Relaxed structures from a DFT study of interstitial Ru in GaAl7N8 (Cm)

They can include metastable forms and reference structures, such as a clean host or a free molecule. Learned potentials proposed many of the starting structures, and made any amorphous part.

A periodic cell (Al28Ga4N32Ru, charge +2), relaxed in r2SCAN:
65
Lattice="-5.0094 -6.2314 -5.3961 5.0094 -6.2314 5.3961 -5.0098 -6.2314 5.3975" pbc="T T T"
Al -4.871 -7.578 -2.566
N -4.404 -9.347 -1.855
Al -2.466 -9.348 -1.799
Al -2.448 -6.191 -1.79
Al -2.471 -3.115 -1.834
N -4.343 -6.105 -1.729
Al -5.01 -12.499 0.035
N -1.935 -12.457 0.003
Ga -0.007 -12.441 -0.007
N -6.963 -9.345 0.019
Ga -5.029 -9.346 0.018
N -1.905 -9.347 -0.003
Al 0.003 -9.346 0.015
Ga -0.005 -6.252 -0.006
N -1.934 -6.236 0.003
N -1.879 -3.115 -0.032
N -4.384 -10.952 0.876
Al -7.503 -10.912 0.909
Al -2.492 -10.899 0.893
N 0.628 -10.876 0.924
Al -2.491 -7.795 0.893
N 0.628 -7.817 0.926
N -4.383 -7.742 0.877
Al -2.544 -4.721 0.881
N 0.601 -4.629 0.93
N 0.6 -1.6 0.929
Ru -0.722 -3.114 1.798
Al -4.982 -10.925 2.642
Al -4.983 -7.768 2.642
N -6.927 -14.008 2.711
Al -5.015 -14.022 2.723
N -1.874 -13.997 2.727
N -6.869 -10.899 2.691
N -1.866 -10.91 2.683
Al 0.023 -10.865 2.696
N -1.867 -7.783 2.684
Al 0.022 -7.829 2.697
N -1.871 -4.694 2.727
Al 0.135 -4.885 2.831
N -4.333 -9.347 3.441
Al -2.443 -9.347 3.542
N -4.43 -15.577 3.612
N -4.375 -12.457 3.557
Al -2.487 -12.431 3.607
N 0.647 -9.347 3.571
Al -2.487 -6.26 3.606
Al 2.56 -6.269 3.607
N -4.375 -6.236 3.557
Al -2.559 -15.577 3.664
N 0.666 -6.357 3.668
Al -4.854 -9.347 5.144
N -1.905 -12.449 5.404
Al 0.001 -12.427 5.429
N -1.972 -9.347 5.377
Ga 0 -9.347 5.395
N -1.906 -6.244 5.402
Al -2.493 -14.011 6.307
Al -2.477 -10.898 6.308
N 0.603 -10.917 6.349
Al -2.478 -7.796 6.307
N 0.602 -7.777 6.35
Al 2.463 -7.74 6.278
N -1.86 -14.024 8.089
N -1.914 -10.917 8.107
Al -0.003 -10.902 8.119

A periodic cell (Al28Ga4N32Ru, charge +4, atomic moments summing to 1.7 μB), relaxed in r2SCAN:
65
Lattice="-5.0094 -6.2314 -5.3961 5.0094 -6.2314 5.3961 -5.0098 -6.2314 5.3975" pbc="T T T"
Al -4.87 -7.589 -2.571
N -4.456 -9.348 -1.944
Al -2.494 -9.348 -1.8
Al -2.476 -6.18 -1.78
Al -2.495 -3.116 -1.827
N -4.37 -6.118 -1.721
Al -5.044 -12.458 0.028
N -6.936 -12.438 -0.009
Ga -0.025 -12.432 -0.014
N -6.975 -9.348 0.006
Ga -5.049 -9.348 0.007
N -1.929 -9.348 -0.011
Al -0.019 -9.348 0.02
Ga -0.025 -6.264 -0.014
N -1.954 -6.228 0.005
N -2.06 -3.116 0.094
Al -7.523 -10.889 0.92
N -4.402 -10.937 0.882
Al -2.513 -10.896 0.877
N 0.613 -10.88 0.925
N -4.402 -7.758 0.883
Al -2.513 -7.8 0.877
N 0.612 -7.816 0.925
Al -2.677 -4.804 0.901
N 0.603 -4.637 0.957
N 0.604 -1.596 0.957
Ru -0.808 -3.116 1.552
N -1.86 -14.064 2.663
N -6.952 -13.998 2.738
N -6.889 -10.89 2.711
Al -4.997 -10.906 2.668
N -1.864 -10.938 2.659
Al 0.019 -10.879 2.692
Al -4.997 -7.789 2.668
N -1.864 -7.757 2.659
Al 0.02 -7.817 2.693
N -1.86 -4.631 2.663
Al -5.051 -14.023 2.755
Al 0.139 -4.876 2.825
Al -2.408 -9.348 3.422
N -4.316 -9.348 3.464
N -4.45 -15.579 3.615
N -4.38 -12.46 3.556
Al -2.498 -12.433 3.599
N 0.607 -9.348 3.591
Al -2.498 -6.262 3.598
Al 2.533 -6.285 3.617
N -4.38 -6.235 3.556
Al -2.59 -15.579 3.671
N 0.639 -6.346 3.675
Al -4.13 -9.348 5.237
N -1.926 -12.489 5.387
Al -0.035 -12.468 5.424
N -2.134 -9.348 5.37
Ga -0.049 -9.348 5.391
N 3.055 -6.237 5.401
Al -2.513 -14.038 6.316
Al 2.333 -7.66 6.298
Al -2.417 -10.982 6.351
N 0.49 -10.929 6.353
N 0.489 -7.766 6.353
Al -2.417 -7.714 6.351
N -1.88 -14.037 8.108
N -1.942 -10.928 8.135
Al -0.041 -10.904 8.151

A periodic cell (Al28Ga4N32Ru), relaxed in r2SCAN:
65
Lattice="-5.0094 -6.2314 -5.3961 5.0094 -6.2314 5.3961 -5.0098 -6.2314 5.3975" pbc="T T T"
Al -4.948 -7.808 -2.658
Al -2.352 -3.148 -1.987
N -4.363 -9.378 -1.832
Al -2.477 -9.363 -1.792
N -4.393 -6.233 -1.807
Al -2.498 -6.226 -1.808
N -6.928 -12.473 0.012
N -1.878 -12.422 -0.02
N -6.968 -9.356 -0.001
Ga -5.019 -9.324 -0.012
N -1.875 -9.338 -0.005
Al -5.013 -6.258 -0.016
N -1.982 -6.208 -0.001
Ga -0.043 -6.192 0.019
N -1.982 -3.09 0.005
Al -0.025 -3.108 0.003
Al -5.049 -12.379 0.115
N 0.613 -7.784 0.843
Al -7.518 -10.913 0.899
Al -2.483 -10.886 0.886
N 0.628 -10.919 0.852
N -4.366 -10.849 0.914
N -4.365 -7.757 0.877
Al -2.497 -7.791 0.869
Al -2.543 -4.655 0.904
N 0.593 -1.597 0.931
N 0.548 -4.627 0.962
N -4.215 -13.632 1.24
Al 0.017 -10.954 2.622
Al -4.944 -7.78 2.65
Al -0.038 -7.842 2.577
N -6.907 -14.03 2.715
N -6.82 -10.978 2.653
Al -4.948 -10.926 2.693
N -1.894 -10.912 2.693
N -1.92 -7.816 2.673
N -1.921 -4.667 2.701
Al -0.033 -4.685 2.734
Al -5 -13.976 2.801
N -1.806 -14.024 2.82
N 0.799 -9.418 3.121
N -4.342 -6.248 3.532
N -4.415 -15.586 3.6
Al -2.516 -15.585 3.605
Al -2.491 -12.453 3.622
Al -2.538 -9.361 3.569
N -4.439 -9.342 3.596
N 0.552 -6.261 3.594
Al 2.551 -6.252 3.557
Al -2.46 -6.246 3.59
N -4.372 -12.419 3.65
Ru 1.166 -8.055 4.697
Ga -4.966 -6.247 5.347
Al -4.985 -15.591 5.396
N -1.904 -12.443 5.404
N -2.111 -9.394 5.413
Ga -0.253 -9.538 5.482
Al -2.504 -14.013 6.266
Al -2.589 -10.954 6.335
N 0.575 -10.998 6.347
Al -2.522 -7.783 6.322
Al 2.654 -7.668 6.474
N -1.788 -13.987 7.993
N -1.898 -10.913 8.094
Al 0.004 -10.922 8.125

A periodic cell (Al28Ga4N32Ru, atomic moments summing to 1.8 μB), relaxed in r2SCAN:
65
Lattice="-5.0094 -6.2314 -5.3961 5.0094 -6.2314 5.3961 -5.0098 -6.2314 5.3975" pbc="T T T"
Al -4.963 -7.795 -2.675
Al -2.343 -3.172 -1.904
Al -2.476 -9.351 -1.794
N -4.363 -9.343 -1.834
N -4.4 -6.232 -1.803
Al -2.501 -6.226 -1.805
N -6.935 -12.462 0.005
N -1.894 -12.434 -0.004
N -6.965 -9.353 0.003
Ga -5.016 -9.327 -0.014
N -1.881 -9.341 -0.001
Al -5.007 -6.269 -0.006
N -1.971 -6.224 -0.004
Ga -0.03 -6.197 0.003
N -1.865 -3.134 0.014
Al -5.066 -12.366 0.07
N 0.61 -7.789 0.849
Al -7.524 -10.906 0.9
N -4.374 -10.865 0.914
Al -2.489 -10.893 0.889
N 0.623 -10.911 0.855
N -4.381 -7.767 0.894
Al -2.511 -7.794 0.874
Al -2.509 -4.662 0.903
N 0.58 -4.639 0.94
N 0.612 -1.587 0.931
N -4.268 -13.703 1.188
Al 0.003 -10.963 2.617
Al -0.063 -7.8 2.575
N -6.903 -14.02 2.716
N -6.83 -10.972 2.657
Al -4.952 -10.918 2.692
N -1.897 -10.909 2.695
Al -4.964 -7.781 2.669
N -1.93 -7.799 2.674
N -1.915 -4.659 2.706
Al -0.025 -4.63 2.697
Al -5.003 -13.979 2.8
N -1.828 -14.022 2.784
N 0.764 -9.428 3.153
N -4.355 -6.249 3.548
N 0.595 -6.151 3.541
N -4.41 -15.584 3.6
Al -2.512 -15.576 3.606
Al -2.482 -12.457 3.621
N -4.362 -12.422 3.623
Al -2.526 -9.356 3.573
N -4.421 -9.34 3.588
Al -2.476 -6.232 3.589
Al 2.552 -6.21 3.573
Ru 1.06 -8.039 4.633
Al -4.99 -15.588 5.394
N -1.898 -12.458 5.412
N -2.107 -9.395 5.422
Al -4.975 -9.348 5.401
Ga -4.977 -6.251 5.361
Ga -0.25 -9.589 5.533
Al -2.508 -14.02 6.291
Al -2.57 -10.96 6.34
Al -2.511 -7.779 6.323
N 0.606 -11.03 6.371
Al 2.639 -7.741 6.411
N -1.828 -13.997 8.046
N -1.875 -10.893 8.095
Al 0.016 -10.926 8.136

A periodic cell (Al28Ga4N32Ru, charge -2), relaxed in r2SCAN:
65
Lattice="-5.0094 -6.2314 -5.3961 5.0094 -6.2314 5.3961 -5.0098 -6.2314 5.3975" pbc="T T T"
Al -5.022 -7.766 -2.697
Al -2.452 -3.058 -1.856
Al -2.506 -9.364 -1.78
N -4.399 -9.312 -1.842
N -4.436 -6.195 -1.798
Al -2.533 -6.192 -1.803
Ga -0.06 -6.132 -0.062
N -6.946 -12.433 0.032
Al -5.054 -12.403 0.03
N -1.916 -12.429 0.035
Ga -5.048 -9.357 -0.023
N -6.996 -9.343 -0.008
N -1.896 -9.34 0.012
Al 0.015 -9.35 0.033
Al -5.029 -6.295 0.011
N -1.999 -6.206 -0.01
N -1.794 -3.159 0.035
Ga -0.002 -0.06 -0.001
N 0.583 -7.699 0.732
N 0.595 -10.95 0.823
Al -7.558 -10.878 0.939
N -4.381 -10.892 0.907
Al -2.488 -10.892 0.912
N -4.391 -7.806 0.872
Al -2.532 -7.786 0.86
Al -2.525 -4.648 0.911
N 0.576 -4.634 0.937
N 0.641 -1.59 0.954
Al -0.082 -7.703 2.461
Al 0.015 -10.88 2.62
N -1.965 -7.759 2.644
N -1.901 -14.014 2.703
N -6.856 -10.92 2.701
Al -4.979 -10.886 2.686
N -1.887 -10.882 2.714
Al -4.938 -7.787 2.67
N -1.926 -4.643 2.716
Al -0.038 -4.613 2.689
N -6.938 -14.009 2.768
Al -5.037 -13.989 2.801
N 0.832 -9.3 2.767
N 0.577 -6.108 3.502
N -4.442 -15.594 3.623
Al -2.544 -15.557 3.587
Al -2.493 -12.451 3.592
N -4.375 -12.404 3.571
N -4.369 -9.338 3.59
Al -2.456 -9.325 3.624
N -4.351 -6.288 3.61
Al 2.464 -6.327 3.644
Al -2.478 -6.215 3.614
Ru 0.731 -8.176 4.523
N -1.914 -12.463 5.4
Al -4.943 -9.337 5.403
N -2.107 -9.415 5.505
Ga -0.2 -9.728 5.68
Al 2.458 -7.796 6.247
Al -2.54 -14.026 6.314
Al -2.477 -7.773 6.348
Al -2.584 -10.984 6.383
N 0.612 -11.178 6.523
N 0.581 -7.601 6.544
N -1.772 -13.969 8.02
Al -0.025 -10.98 8.233
N -1.911 -10.937 8.155

A periodic cell (Al28Ga4N32Ru, charge -4), relaxed in r2SCAN:
65
Lattice="-5.0094 -6.2314 -5.3961 5.0094 -6.2314 5.3961 -5.0098 -6.2314 5.3975" pbc="T T T"
Al -4.998 -7.838 -2.757
N -4.431 -6.252 -1.899
Al -2.563 -6.239 -1.882
Al -2.525 -9.367 -1.816
Al -2.493 -3.132 -1.802
N -4.403 -9.251 -1.659
N -2.201 -6.291 -0.073
N -6.941 -12.486 0.042
N -1.93 -9.374 -0.005
Al -0.033 -9.405 0
N -6.979 -9.326 0.002
Al -4.863 -6.253 -0.036
N -1.959 -3.093 0.01
Al -5.039 -12.471 0.119
Ga -5.053 -9.296 0.105
N 0.566 -1.553 0.844
N 0.57 -10.954 0.862
Al -7.576 -10.89 0.863
Al -2.55 -10.915 0.894
Al -2.463 -7.816 0.917
Al -2.446 -4.695 0.894
N -4.438 -10.895 0.958
N -4.363 -7.752 0.979
N 0.657 -8.263 1.146
Ru 0.669 -6.185 1.418
N 0.829 -4.042 1.355
N -6.985 -10.899 2.623
Al 0.009 -10.914 2.65
Al -5.021 -14.074 2.662
N -1.873 -14.058 2.661
N -6.929 -14.044 2.671
N -1.879 -10.901 2.667
Al -4.969 -7.761 2.722
N -1.909 -7.817 2.742
Al -5.045 -10.864 2.76
Al -0.027 -7.902 2.817
N -1.938 -4.646 2.753
Al -0.04 -4.554 2.888
N -4.266 -12.536 3.205
Al 2.434 -6.235 3.482
N -4.408 -15.575 3.608
Al -2.525 -15.54 3.614
Al -2.446 -12.489 3.58
Al -2.5 -9.377 3.601
N 0.63 -9.442 3.639
N -4.341 -9.271 3.553
N -4.343 -6.22 3.569
Al -2.459 -6.245 3.623
N 0.551 -6.245 3.795
Ga -5.214 -11.947 4.853
N -1.719 -12.487 5.312
Al -5.034 -9.469 5.353
N -1.921 -9.396 5.382
Ga -0.003 -9.42 5.426
Ga 4.941 -6.26 5.355
N 2.997 -6.233 5.365
Al -2.554 -13.948 6.349
Al -2.571 -7.866 6.276
N 0.584 -7.83 6.303
Al 2.472 -7.791 6.285
Al -2.498 -10.985 6.374
N 0.658 -10.955 6.357
Al 0.06 -10.912 8.119
N -1.821 -14.06 8.152
N -1.778 -10.887 8.179

A periodic cell (Al28Ga4N32Ru, charge -3, atomic moments summing to 0.6 μB), relaxed in r2SCAN:
65
Lattice="-5.0094 -6.2314 -5.3961 5.0094 -6.2314 5.3961 -5.0098 -6.2314 5.3975" pbc="T T T"
Al -5.007 -7.824 -2.744
N -4.447 -6.245 -1.88
Al -2.587 -6.249 -1.892
Al -2.519 -9.364 -1.812
Al -2.488 -3.136 -1.802
N -4.398 -9.239 -1.666
N -2.154 -6.27 -0.095
N -6.926 -12.482 0.041
N -1.921 -9.368 -0.006
Al -0.025 -9.403 0.003
N -6.972 -9.324 0.013
Al -4.905 -6.25 -0.025
Al -0.003 -3.15 0.005
N -1.922 -3.124 0.006
Al -5.024 -12.477 0.085
Ga -5.046 -9.281 0.093
Al -7.557 -10.891 0.875
N -4.421 -10.897 0.922
Al -2.535 -10.913 0.881
N 0.586 -10.944 0.878
Al -2.453 -7.808 0.913
Al -2.461 -4.696 0.912
N 0.579 -1.524 0.863
N -4.353 -7.743 0.983
N 0.656 -8.243 1.14
N 0.799 -4.043 1.342
Ru 0.655 -6.161 1.432
Al -5.028 -14.086 2.639
N -1.887 -14.054 2.663
N -6.93 -14.042 2.671
N -6.948 -10.913 2.651
Al -5.029 -10.871 2.684
N -1.893 -10.903 2.665
Al -0.002 -10.912 2.656
Al -4.968 -7.775 2.731
N -1.923 -7.825 2.746
Al -0.035 -7.909 2.814
N -1.949 -4.645 2.761
Al -0.056 -4.533 2.894
N -4.308 -12.52 3.206
Al 2.452 -6.235 3.493
N -4.412 -15.572 3.607
Al -2.53 -15.54 3.623
Al -2.455 -12.485 3.574
Al -2.51 -9.388 3.607
N 0.635 -9.443 3.636
N -4.378 -9.328 3.585
N -4.346 -6.231 3.574
Al -2.462 -6.246 3.627
N 0.565 -6.242 3.759
Ga -5.214 -12.093 4.848
N -1.757 -12.486 5.316
N -1.928 -9.391 5.385
Ga -0.008 -9.423 5.42
N 3.009 -6.24 5.365
Ga 4.951 -6.24 5.36
Al -2.555 -7.85 6.278
N 0.599 -7.832 6.289
Al 2.487 -7.804 6.277
Al -2.556 -13.954 6.358
Al -2.507 -10.968 6.377
N 0.653 -10.961 6.355
Al 0.056 -10.917 8.122
N -1.822 -14.062 8.153
N -1.786 -10.886 8.174

A periodic cell (Al28Ga4N32Ru, charge -1, atomic moments summing to 0.9 μB), relaxed in r2SCAN:
65
Lattice="-5.0094 -6.2314 -5.3961 5.0094 -6.2314 5.3961 -5.0098 -6.2314 5.3975" pbc="T T T"
Al -5.021 -7.779 -2.685
Al -2.349 -3.137 -1.924
Al -2.511 -9.358 -1.784
N -4.402 -9.327 -1.838
N -4.434 -6.21 -1.804
Al -2.532 -6.21 -1.808
N -6.949 -12.453 0.018
Al -5.066 -12.41 0.047
N -1.907 -12.414 0.035
Al 0.007 -9.356 0.014
N -6.99 -9.343 -0.003
Ga -5.041 -9.345 -0.014
N -1.901 -9.334 0.005
N -2.003 -6.209 -0.01
Ga -0.058 -6.165 -0.034
N -1.845 -3.151 0.006
N 0.603 -10.94 0.823
N 0.587 -7.741 0.784
Al -7.548 -10.892 0.917
N -4.377 -10.898 0.907
Al -2.489 -10.881 0.911
N -4.403 -7.771 0.876
Al -2.539 -7.784 0.86
Al -2.528 -4.648 0.907
N 0.561 -4.644 0.948
N 0.602 -1.589 0.946
Al -0.099 -7.767 2.501
Al 0.006 -10.922 2.61
N -1.969 -7.779 2.65
N -6.938 -14.016 2.748
N -1.896 -14.017 2.716
N -6.821 -10.97 2.666
Al -4.954 -10.91 2.685
N -1.894 -10.887 2.715
Al -4.951 -7.782 2.668
N -1.933 -4.65 2.711
Al -0.044 -4.635 2.708
Al -5.037 -13.988 2.8
N 0.864 -9.386 2.884
N -4.44 -15.586 3.615
Al -2.541 -15.563 3.593
Al -2.49 -12.454 3.602
N -4.371 -12.425 3.59
N -4.398 -9.343 3.591
Al -2.485 -9.334 3.617
N -4.358 -6.27 3.576
Al 2.491 -6.266 3.642
Al -2.483 -6.224 3.601
N 0.567 -6.137 3.56
Ru 0.894 -8.179 4.489
N -1.918 -12.453 5.404
Al -0.022 -12.479 5.397
Al -4.973 -9.347 5.406
Ga -5.007 -6.274 5.377
N -2.139 -9.39 5.493
Ga -0.267 -9.527 5.755
Al -2.529 -14.015 6.305
Al -2.53 -7.761 6.347
Al 2.511 -7.766 6.29
N 0.59 -11.055 6.445
Al -2.593 -10.974 6.37
N 0.597 -7.625 6.525
N -1.799 -13.968 8.039
N -1.909 -10.922 8.135
Al -0.015 -10.956 8.194

A periodic cell (Al28Ga4N32Ru, charge +1, atomic moments summing to 0.9 μB), relaxed in r2SCAN:
65
Lattice="-5.0094 -6.2314 -5.3961 5.0094 -6.2314 5.3961 -5.0098 -6.2314 5.3975" pbc="T T T"
Al -4.862 -7.66 -2.532
Al -2.419 -9.347 -1.761
Al -2.45 -6.195 -1.796
N -4.296 -9.347 -1.735
N -4.346 -6.132 -1.741
N -1.933 -3.114 -0.191
N -1.935 -12.461 0
Ga -0.005 -12.453 0.005
N -6.952 -9.346 0.02
Ga -5.003 -9.347 0.049
N -1.868 -9.346 0.035
Al 0.022 -9.346 0.026
N -1.935 -6.232 0
Ga -0.005 -6.24 0.005
N -4.377 -10.964 0.898
Al -7.497 -10.926 0.89
Al -2.485 -10.907 0.902
N 0.637 -10.882 0.921
Al -2.485 -7.786 0.902
N 0.637 -7.811 0.921
N -4.377 -7.729 0.898
Al -2.528 -4.684 0.859
N 0.59 -4.627 0.934
N 0.589 -1.604 0.934
Ru -0.843 -3.116 1.781
N -6.906 -14.01 2.713
Al -4.997 -14.02 2.717
N -6.875 -10.913 2.66
Al -4.988 -10.926 2.652
N -1.873 -10.91 2.689
Al 0.012 -10.889 2.688
Al -4.988 -7.767 2.652
N -1.873 -7.783 2.689
Al 0.012 -7.804 2.688
N -1.887 -13.968 2.764
N -1.888 -4.725 2.764
Al 0.147 -4.802 2.864
N -4.339 -9.346 3.455
N 0.608 -9.347 3.532
Al 2.496 -9.346 3.481
N -4.427 -15.578 3.617
N -4.384 -12.452 3.565
Al -2.492 -12.428 3.609
Al -2.448 -9.346 3.551
Al -2.492 -6.265 3.609
Al 2.56 -6.266 3.6
N -4.384 -6.241 3.565
Al -2.549 -15.578 3.656
N 0.663 -6.33 3.656
Al -4.929 -9.347 5.149
N -1.899 -12.434 5.403
Al 0.009 -12.423 5.427
N -1.964 -9.346 5.38
Ga 0.006 -9.346 5.377
N -1.9 -6.259 5.404
Al 0.009 -6.27 5.427
Al -2.487 -13.999 6.286
Al -2.491 -10.888 6.314
N 0.614 -10.911 6.339
Al -2.491 -7.805 6.314
N 0.614 -7.782 6.34
Al 2.481 -7.777 6.255
N -1.866 -14.011 8.056
N -1.896 -10.914 8.11
Al 0.012 -10.905 8.113

A periodic cell (Al28Ga4N32Ru, charge +3, atomic moments summing to 0.9 μB), relaxed in r2SCAN:
65
Lattice="-5.0094 -6.2314 -5.3961 5.0094 -6.2314 5.3961 -5.0098 -6.2314 5.3975" pbc="T T T"
Al -4.892 -7.597 -2.585
N -4.444 -9.348 -1.917
Al -2.492 -9.348 -1.8
Al -2.476 -6.184 -1.78
Al -2.492 -3.116 -1.794
N -4.372 -6.128 -1.731
Al -5.038 -12.463 0.026
N -1.954 -12.465 0.005
N -6.931 -12.438 -0.01
Ga -0.022 -12.439 -0.015
N -6.974 -9.348 0.007
Ga -5.045 -9.348 0.01
N -1.928 -9.348 -0.008
Al -0.018 -9.348 0.018
Ga -0.022 -6.257 -0.015
N -1.955 -6.23 0.005
N -2.09 -3.116 0.078
Al -7.522 -10.891 0.919
N -4.401 -10.939 0.886
Al -2.51 -10.902 0.88
N 0.613 -10.878 0.923
N -4.401 -7.757 0.886
Al -2.51 -7.794 0.88
N 0.612 -7.818 0.923
Al -2.645 -4.759 0.874
N 0.622 -4.661 0.948
N 0.621 -1.572 0.948
Ru -0.771 -3.117 1.626
N -6.941 -14 2.737
Al -5.042 -14.019 2.744
N -1.887 -14.048 2.675
N -6.893 -10.889 2.71
Al -5.001 -10.907 2.669
N -1.866 -10.936 2.663
Al 0.019 -10.879 2.692
Al -5.002 -7.788 2.669
N -1.866 -7.759 2.663
Al 0.019 -7.816 2.692
N -1.887 -4.648 2.675
Al 0.117 -4.867 2.811
Al -2.413 -9.348 3.434
N -4.321 -9.348 3.467
N -4.452 -15.579 3.613
N -4.383 -12.458 3.554
Al -2.5 -12.444 3.592
N 0.6 -9.348 3.584
Al -2.5 -6.251 3.592
Al 2.534 -6.28 3.616
N -4.383 -6.238 3.554
Al -2.588 -15.579 3.666
N 0.637 -6.336 3.665
Al -4.181 -9.348 5.25
N -1.922 -12.489 5.386
Al -0.028 -12.464 5.422
N -2.141 -9.348 5.371
Ga -0.044 -9.348 5.393
Al -2.512 -14.036 6.315
Al -2.428 -10.982 6.349
N 0.5 -10.932 6.347
N 0.5 -7.764 6.347
Al -2.429 -7.714 6.349
Al 2.364 -7.705 6.27
N -1.883 -14.038 8.106
N -1.932 -10.926 8.134
Al -0.032 -10.908 8.14

A periodic cell (Al28Ga4N32Ru, charge +2), relaxed in r2SCAN:
65
Lattice="-5.0094 -6.2314 -5.3961 5.0094 -6.2314 5.3961 -5.0098 -6.2314 5.3975" pbc="T T T"
Al -5.094 -7.83 -2.792
Al -2.388 -9.605 -1.961
Al -2.412 -6.037 -1.957
N -4.39 -9.402 -1.888
N -4.423 -6.249 -1.845
Ru -3.271 -7.824 -0.923
N -7.018 -9.364 -0.056
N -6.934 -12.482 0.023
Ga -5.107 -9.452 0.004
N -1.954 -9.357 -0.031
N -2.004 -6.281 -0.031
N -1.923 -3.153 -0.026
Al -7.558 -10.912 0.848
N -4.405 -10.977 0.892
Al -2.53 -10.949 0.883
N 0.57 -10.898 0.89
N 0.568 -7.855 0.913
N -4.4 -7.791 0.917
Al -2.536 -4.689 0.883
N 0.575 -4.69 0.893
N 0.58 -1.624 0.878
Al -2.409 -7.819 1.149
N -6.864 -10.81 2.599
N -6.966 -14.051 2.703
Al -5.024 -14.055 2.678
N -1.951 -14.059 2.66
Al -4.975 -10.904 2.664
N -1.922 -10.931 2.679
Al -0.027 -10.915 2.667
Al -5.025 -7.825 2.703
Al 0.037 -7.828 2.725
N -1.924 -4.71 2.678
Al -0.029 -4.734 2.669
N -1.849 -7.829 2.838
Al -2.556 -15.611 3.544
N -4.436 -12.489 3.526
N 0.623 -9.396 3.55
N -4.379 -6.28 3.542
N -4.471 -15.623 3.564
Al -2.53 -12.5 3.551
N -4.413 -9.372 3.581
Al -2.522 -9.404 3.629
Al 2.509 -9.34 3.575
N 0.587 -6.257 3.588
Al 2.481 -6.307 3.571
Al -2.497 -6.245 3.632
N -1.949 -12.514 5.345
Al -5.019 -15.602 5.369
Ga -5.02 -12.507 5.367
Al -0.079 -12.446 5.398
Al -5.031 -9.387 5.369
N -1.981 -9.395 5.417
Ga -0.031 -9.38 5.379
Al -0.019 -6.272 5.385
N 3.03 -6.263 5.365
Ga 4.976 -6.264 5.362
Al -2.543 -10.976 6.246
Al -2.538 -14.051 6.275
N 0.6 -10.967 6.285
Al -2.551 -7.819 6.271
N 0.574 -7.796 6.301
Al 2.468 -7.828 6.26
N -1.856 -11.077 7.998
N -1.909 -14.051 8.058
Al 0.034 -10.98 8.059

A periodic cell (Al28Ga4N32Ru, charge +2), relaxed in r2SCAN:
65
Lattice="-5.0094 -6.2314 -5.3961 5.0094 -6.2314 5.3961 -5.0098 -6.2314 5.3975" pbc="T T T"
Al -4.912 -8.024 -2.596
N -4.467 -6.247 -1.852
N -4.337 -9.493 -1.79
Al -2.454 -9.4 -1.814
Al -2.519 -6.248 -1.834
Al -2.454 -3.094 -1.813
N -7.008 -9.373 -0.026
Ga -5.058 -9.399 0.002
N -1.909 -9.36 -0.021
N -1.993 -6.247 -0.036
Ga -0.041 -6.249 -0.014
N -1.908 -3.134 -0.02
N -4.415 -7.793 0.842
N -4.437 -10.966 0.924
Al -7.524 -10.934 0.884
Al -2.577 -10.865 0.851
N 0.565 -10.902 0.912
Al -2.52 -7.809 0.862
N 0.597 -7.836 0.897
Al -2.52 -4.686 0.862
N 0.597 -4.661 0.898
N 0.564 -1.595 0.911
Ru -0.76 -12.477 1.768
Al -5.016 -7.831 2.604
N -1.9 -14.062 2.701
N -6.954 -14.043 2.681
Al -5.045 -14.029 2.692
N -6.955 -10.915 2.682
Al -5.046 -10.929 2.693
N -1.9 -10.893 2.697
N -1.897 -7.82 2.654
Al -0.006 -7.77 2.668
N -1.896 -4.674 2.655
Al -0.006 -4.724 2.669
Al 0.096 -10.702 2.8
N -4.323 -6.248 3.348
N -4.428 -12.479 3.548
Al -2.437 -6.247 3.519
Al 2.478 -6.247 3.534
N -4.441 -15.6 3.564
Al -2.544 -15.625 3.573
Al -2.567 -12.479 3.645
N -4.442 -9.357 3.563
Al -2.544 -9.334 3.572
N 0.672 -9.233 3.606
N 0.578 -6.248 3.581
Ga -4.896 -6.248 5.058
N 3.034 -6.248 5.344
Al -5.033 -15.578 5.371
N -1.928 -12.479 5.391
Al -0.038 -12.479 5.379
Al -5.032 -9.383 5.371
N -1.999 -9.352 5.37
Ga -0.048 -9.329 5.398
N -1.944 -6.247 5.357
Al -0.02 -6.249 5.377
N 0.595 -10.934 6.239
Al 2.433 -7.861 6.249
Al -2.527 -14.036 6.28
Al -2.526 -10.922 6.279
Al -2.515 -7.791 6.28
N 0.573 -7.762 6.32
Al -0.007 -10.895 8
N -1.89 -14.022 8.061
N -1.89 -10.935 8.061

A periodic cell (Al28Ga4N32Ru, charge +1, atomic moments summing to 0.9 μB), relaxed in r2SCAN:
65
Lattice="-5.0094 -6.2314 -5.3961 5.0094 -6.2314 5.3961 -5.0098 -6.2314 5.3975" pbc="T T T"
Al -4.999 -7.721 -2.664
Al -2.428 -9.281 -1.756
N -4.415 -6.196 -1.76
Al -2.512 -6.197 -1.798
N -4.308 -9.185 -1.729
Al -2.436 -3.117 -1.747
Al -5.024 -12.437 0.031
N -1.973 -12.433 0.026
Ga -0.021 -12.448 0.04
Al 0.005 -9.364 0.03
N -6.944 -9.311 0.05
N -1.888 -9.327 0.045
N -1.999 -6.212 -0.02
N -1.897 -3.08 0.049
Al -0.008 -3.091 0.042
N -6.917 -12.435 0.052
Ga -5.014 -9.298 0.066
Al -7.507 -10.874 0.939
N -4.387 -10.904 0.927
Al -2.497 -10.875 0.934
N 0.701 -7.898 0.931
Al -2.556 -7.809 0.916
Al -2.552 -4.587 0.95
N 0.62 -10.873 0.953
N -4.42 -7.718 0.987
N 0.58 -4.618 0.986
N 0.61 -1.569 0.956
Ru -0.846 -6.175 1.812
N -6.889 -13.971 2.714
Al -5.008 -14.004 2.673
N -1.881 -13.973 2.728
N -6.884 -10.885 2.724
Al -5 -10.857 2.693
N -1.877 -10.852 2.724
Al 0.015 -10.905 2.726
Al 0.128 -7.962 2.787
Al -5.009 -7.756 2.764
N -1.894 -7.808 2.765
N -1.938 -4.499 2.832
Al 0.061 -4.412 2.868
N -4.312 -12.435 3.453
N -4.445 -15.525 3.629
Al -2.419 -12.414 3.596
N -4.421 -9.329 3.638
Al -2.522 -9.333 3.638
N -4.402 -6.196 3.605
N 0.555 -6.195 3.603
Al 2.493 -6.195 3.623
Al -2.548 -15.464 3.673
N 0.688 -9.427 3.652
Al -2.533 -6.163 3.686
Ga -4.836 -12.54 5.197
N -1.914 -12.429 5.43
Al 0.011 -12.428 5.437
N -1.978 -9.334 5.437
Ga -0.026 -9.342 5.447
Al -2.511 -7.76 6.332
Al 2.508 -7.759 6.332
N 0.614 -7.741 6.31
Al -2.443 -14 6.354
Al -2.509 -10.888 6.357
N 0.591 -10.911 6.376
N -1.911 -10.87 8.145
Al -0.004 -10.871 8.148
N -1.903 -13.989 8.16
